Crystal record: Ta3NbCo2Si4 (C2)

Ta3NbCo2Si4 was derived from Nb2CoSi2 (Immm; itself a constructed crystal) by replacing 75% of the Nb by Ta in an ordered pattern.

How was it computed?
The DFT code relaxed the cell in r2SCAN, with the DFT code's soft PAW datasets, plane waves to 500 eV, Gaussian smearing of 0.1 eV. A copy was also relaxed with PBEsol and the machine-learned potential PET-OMat-S.

Computing times, on virtual CPUs of a shared AMD EPYC server
Method | k-points | One run
r2SCAN | 7×7×5 | 2.2 min on 1 CPU
PBEsol | 7×7×5 | 80 s on 1 CPU
PET-OMat-S | n/a | under 1 s on 1 CPU
One run is the wall time to compute the 10-atom cell from scratch, at fixed geometry with those k-points, plus any analysis of its bands, orbitals and charges, which differs between methods.

The properties listed below are for a state with no moment on Co. The density of states is a broadened average over interpolated bands, and can be 20% or more from the value at the Fermi level itself.

Where are the atoms?
data_Ta3NbCo2Si4
_symmetry_space_group_name_H-M 'C2'
_symmetry_Int_Tables_number 5
_cell_length_a 6.154
_cell_length_b 7.733
_cell_length_c 6.155
_cell_angle_alpha 90
_cell_angle_beta 108.75
_cell_angle_gamma 90
loop_
_atom_site_label
_atom_site_fract_x
_atom_site_fract_y
_atom_site_fract_z
Si1 0.3682 0.4999 0.1323
Si2 0.3682 0.0003 0.6313
Co1 0.2499 0.9996 0.2491
Ta1 0 0.7018 0
Ta2 0 0.2019 0.5
Ta3 0 0.2981 0
Nb1 0 0.7988 0.5

What does the calculation predict?
Property | r2SCAN | PBEsol | PET-OMat-S
Formation energy (eV/atom) | −0.652 | −0.729 | −0.661
Volume per atom (Å³) | 13.87 | 13.76 | 14.15
Bulk modulus (GPa) | 236 | 234 | 215
Density of states within 0.4 eV of E_F (states/eV per atom) | 0.55 | 0.58 | n/a
Shear modulus (GPa) | 145 | 141 | 129
Debye temperature from elasticity (K) | 514 | 506 | 487

It has no band gap in r2SCAN, and the states at the Fermi level are mainly Co d and Ta d.

What is known of its stability?
At 0 K, PBEsol finds no imaginary vibration at the zone centre.